Relaxed structures from a DFT study of the aqueous equilibrium [TeO(OH)5]⁻ + C3H4O4 ⇌ [Te(C3H2O4)(OH)5]⁻ + H2O; ligand, in any protonation state: malonate

They can include metastable forms and fragments. Learned potentials proposed many of the starting structures.

A dissolved species (3 C, 7 H, 9 O and 1 Te atoms, charge -1, singlet), relaxed in B3LYP-D4 in a continuum of water:
20
pbc="F F F"
Te 0.039 1.543 -0.511
O 1.824 -0.758 1.17
C 0.978 -1.202 0.399
O 0.435 -0.494 -0.582
C 0.385 -2.574 0.522
C -0.985 -2.518 1.249
O -1.486 -1.385 1.517
O -1.507 -3.62 1.525
H 0.214 -3.009 -0.474
H 1.06 -3.23 1.087
O 1.292 1.864 -1.99
O -0.496 3.409 -0.334
O -1.285 1.144 -1.914
O -1.222 1.172 0.921
O 1.545 1.864 0.691
H 0.825 1.78 -2.842
H -0.08 3.943 -1.036
H -2.14 0.918 -1.501
H -1.268 0.179 1.113
H 1.872 0.974 0.992

A dissolved species (3 C, 5 H, 8 O and 1 Te atoms, charge -1, singlet), relaxed in B3LYP-D4 in a continuum of water:
17
pbc="F F F"
Te 0.095 1.249 -0.011
O 1.134 -0.339 -0.911
C 0.653 -1.54 -1.159
O 1.349 -2.374 -1.721
C -0.781 -1.852 -0.77
C -1.227 -1.444 0.621
O -0.939 -0.232 1.054
O -1.868 -2.207 1.329
H -0.959 -2.924 -0.899
H -1.426 -1.305 -1.481
O 1.449 1.036 1.428
O -1.135 1.378 -1.373
O -0.817 2.588 1.108
O 1.387 2.471 -0.841
H 1.215 0.269 1.982
H -0.33 2.702 1.944
H 2.198 2.524 -0.302

A dissolved species (3 C, 7 H, 9 O and 1 Te atoms, charge -1, singlet), relaxed in B3LYP-D4 in a continuum of water:
20
pbc="F F F"
Te 1.591 -0.216 0.06
O -1.115 0.2 -1.912
C -1.24 0.568 -0.746
O -0.219 0.81 0.062
C -2.569 0.702 -0.063
C -2.883 -0.556 0.79
O -1.977 -1.427 0.949
O -4.036 -0.62 1.27
H -2.565 1.568 0.616
H -3.366 0.836 -0.807
O 0.615 -1.789 0.625
O 3.195 -1.322 0.146
O 1.701 0.328 1.941
O 2.552 1.461 -0.331
O 1.433 -0.611 -1.854
H -0.372 -1.587 0.729
H 3.983 -0.786 -0.057
H 2.142 1.194 2.011
H 2.611 1.578 -1.298
H 0.519 -0.332 -2.131

A dissolved species (3 C, 7 H, 9 O and 1 Te atoms, charge -1, singlet), relaxed in B3LYP-D4 in a continuum of water:
20
pbc="F F F"
Te 0.399 0.618 1.424
O -2.094 0.363 -1.512
C -1.882 -0.612 -2.294
O -2.709 -1.072 -3.11
C -0.497 -1.31 -2.26
C 0.455 -0.567 -1.372
O 0.255 -0.806 -0.083
O 1.286 0.235 -1.792
H -0.651 -2.334 -1.887
H -0.101 -1.36 -3.283
O -1.037 1.588 0.563
O -0.957 -0.468 2.336
O 0.379 2.015 2.783
O 1.826 1.568 0.472
O 1.724 -0.503 2.361
H 1.851 1.2 -0.451
H -0.53 -1.189 2.834
H 1.06 1.834 3.456
H -1.397 1.075 -0.232
H 2.619 -0.276 2.045

A dissolved species (3 C, 7 H, 9 O and 1 Te atoms, charge -1, singlet), relaxed in B3LYP-D4 in a continuum of water:
20
pbc="F F F"
Te -0.706 1.895 -0.412
O 1.723 -0.431 -1.123
C 1.082 -0.67 -0.094
O 0.142 0.081 0.394
C 1.35 -1.914 0.731
C 0.199 -2.892 0.682
O 0.325 -3.854 1.598
O -0.725 -2.843 -0.107
H 2.246 -2.429 0.352
H 1.538 -1.634 1.779
O -1.325 3.543 -1.31
O -1.905 1.885 1.002
O 0.738 2.852 0.586
O -1.802 0.707 -1.586
O 0.593 1.851 -1.881
H -0.409 -4.493 1.51
H -2.056 3.916 -0.786
H 0.429 2.989 1.499
H -2.576 0.414 -1.072
H 1.14 1.027 -1.762

A dissolved species with 12 outer waters (3 C, 31 H, 21 O and 1 Te atoms, charge -1, singlet), relaxed in B3LYP-D4 in a continuum of water:
56
pbc="F F F"
Te 1.27 0.388 0.155
O -1.734 0.167 -2.303
C -1.713 -0.881 -3.006
O -2.724 -1.409 -3.539
C -0.365 -1.582 -3.261
C 0.758 -0.846 -2.583
O 0.761 -1.027 -1.274
O 1.54 -0.109 -3.176
H -0.439 -2.608 -2.871
H -0.191 -1.63 -4.344
O -0.227 1.471 -0.479
O 0.058 -0.585 1.336
O 1.635 1.763 1.457
O 2.48 1.318 -1.098
O 2.713 -0.831 0.669
H 2.348 0.913 -1.994
H 0.092 -1.585 1.205
H 2.015 1.382 2.311
H -0.76 0.961 -1.152
H 3.486 -0.344 1.109
O -0.543 2.922 2.845
H -1.177 2.162 2.813
H 0.172 2.635 2.241
O -4.378 1.026 1.156
H -4.784 1.855 1.451
H -4.283 1.124 0.171
O 2.535 -3.46 -0.101
H 3.164 -3.992 0.409
H 2.725 -2.526 0.148
O 0.943 2.611 5.111
H 0.351 2.789 4.332
H 1.313 3.473 5.352
O 4.694 0.412 1.881
H 4.83 1.17 1.26
H 4.189 0.775 2.634
O -4.099 1.29 -1.525
H -4.725 0.732 -2.037
H -3.222 0.922 -1.801
O -2.572 -3.679 -5.06
H -2.622 -2.859 -4.509
H -3.492 -3.871 -5.296
O -5.314 -0.622 -3.176
H -4.375 -0.893 -3.343
H -5.633 -0.285 -4.027
O 2.616 0.964 3.774
H 2.074 1.563 4.356
H 2.338 0.063 4.002
O 0.041 -3.21 1.003
H 0.932 -3.43 0.629
H -0.001 -3.672 1.854
O -2.075 0.654 2.64
H -2.861 0.768 2.054
H -1.402 0.181 2.105
O 4.875 2.278 -0.118
H 4.742 3.205 0.13
H 4.021 1.996 -0.519
